Relaxed crystal structures

ErNi5H6 (P3m1), relaxed in r2SCAN:
{"group": "P3m1", "cell": {"a": 5.103, "c": 4.256}, "sites": [["Er", "1a", 0, 0, 0], ["Ni", "1b", "1/3", "2/3", 0.1517], ["Ni", "1c", "2/3", "1/3", 0.174], ["Ni", "3d", 0.492, 0.508, 0.6332], ["H", "3d", 0.5027, 0.4973, 0.0071], ["H", "3d", 0.8228, 0.1772, 0.4671]]}
